Relaxed surfaces of Na2Nb4O5Cl2 (I4/mmm)

Miller indices refer to the conventional cell with roughly a = 4.1 Å, c = 23.3 Å. A slab's termination, or an adsorbate's site, needn't be the most stable one. Unless it was free, the lattice is the bulk crystal's, which may come from another functional.

A (001) slab (2 Cl, 2 Na, 4 Nb and 5 O atoms), relaxed in RPBE:
13
Lattice="4.198 0 0 0 4.198 0 0 0 24.1827" pbc="T T F"
Cl 0 0 7.414
Na 2.099 2.099 8.139
O 2.099 0 9.974
O 0 2.099 9.974
Nb 0 0 10.057
Nb 2.099 0 12.091
Nb 0 2.099 12.091
O 2.099 2.099 12.091
Nb 0 0 14.126
O 2.099 0 14.209
O 0 2.099 14.209
Na 2.099 2.099 16.044
Cl 0 0 16.768

A (001) slab with CO added as an adsorbate (1 C, 8 Cl, 8 Na, 16 Nb and 21 O atoms), relaxed in RPBE with the first 32 atoms held:
54
Lattice="8.3959 0 0 0 8.3959 0 0 0 24.1827" pbc="T T F"
Cl 0 0 6.164
Cl 4.198 0 6.164
Cl 0 4.198 6.164
Cl 4.198 4.198 6.164
Na 2.099 2.099 6.889
Na 6.297 2.099 6.889
Na 2.099 6.297 6.889
Na 6.297 6.297 6.889
O 2.099 0 8.724
O 6.297 0 8.724
O 0 2.099 8.724
O 4.198 2.099 8.724
O 2.099 4.198 8.724
O 6.297 4.198 8.724
O 0 6.297 8.724
O 4.198 6.297 8.724
Nb 0 0 8.807
Nb 4.198 0 8.807
Nb 0 4.198 8.807
Nb 4.198 4.198 8.807
Nb 2.099 0 10.841
Nb 6.297 0 10.841
Nb 0 2.099 10.841
O 2.099 2.099 10.841
Nb 4.198 2.099 10.841
O 6.297 2.099 10.841
Nb 2.099 4.198 10.841
Nb 6.297 4.198 10.841
Nb 0 6.297 10.841
O 2.099 6.297 10.841
Nb 4.198 6.297 10.841
O 6.297 6.297 10.841
Nb 4.201 0.003 12.877
Nb 8.394 0.002 12.877
Nb 4.201 4.195 12.877
Nb 8.393 4.195 12.877
O 2.099 0 12.957
O 0.009 2.099 12.959
O 4.19 2.099 12.959
O 2.099 4.198 12.957
O 6.297 4.206 12.959
O 0 6.297 12.957
O 4.198 6.296 12.957
O 6.297 8.387 12.959
Na 2.1 2.099 14.752
Na 2.1 6.295 14.777
Na 6.297 6.296 14.752
Na 6.299 2.097 15.038
Cl 0.017 4.215 15.523
Cl 4.182 4.214 15.524
Cl 0.018 8.378 15.523
Cl 4.181 8.379 15.523
C 6.289 2.107 17.922
O 6.282 2.114 19.06

A (001) slab with CO added as an adsorbate (1 C, 8 Cl, 8 Na, 16 Nb and 21 O atoms), relaxed in RPBE with the first 32 atoms held:
54
Lattice="8.3959 0 0 0 8.3959 0 0 0 24.1827" pbc="T T F"
Cl 0 0 6.164
Cl 4.198 0 6.164
Cl 0 4.198 6.164
Cl 4.198 4.198 6.164
Na 2.099 2.099 6.889
Na 6.297 2.099 6.889
Na 2.099 6.297 6.889
Na 6.297 6.297 6.889
O 2.099 0 8.724
O 6.297 0 8.724
O 0 2.099 8.724
O 4.198 2.099 8.724
O 2.099 4.198 8.724
O 6.297 4.198 8.724
O 0 6.297 8.724
O 4.198 6.297 8.724
Nb 0 0 8.807
Nb 4.198 0 8.807
Nb 0 4.198 8.807
Nb 4.198 4.198 8.807
Nb 2.099 0 10.841
Nb 6.297 0 10.841
Nb 0 2.099 10.841
O 2.099 2.099 10.841
Nb 4.198 2.099 10.841
O 6.297 2.099 10.841
Nb 2.099 4.198 10.841
Nb 6.297 4.198 10.841
Nb 0 6.297 10.841
O 2.099 6.297 10.841
Nb 4.198 6.297 10.841
O 6.297 6.297 10.841
Nb 0.001 0.001 12.877
Nb 4.197 0.001 12.877
Nb 0.001 4.197 12.877
Nb 4.197 4.197 12.877
O 6.297 0 12.958
O 4.201 2.099 12.959
O 8.393 2.099 12.959
O 2.099 4.201 12.959
O 6.297 4.198 12.958
O 0 6.297 12.958
O 4.198 6.297 12.958
O 2.099 8.393 12.959
Na 6.297 2.099 14.782
Na 2.099 6.297 14.782
Na 6.297 6.297 14.789
Na 2.098 2.099 14.903
Cl 4.203 4.203 15.521
Cl 8.391 4.203 15.521
Cl 4.202 8.392 15.522
Cl 8.392 8.392 15.522
O 2.096 2.118 18.173
C 2.106 2.141 19.313
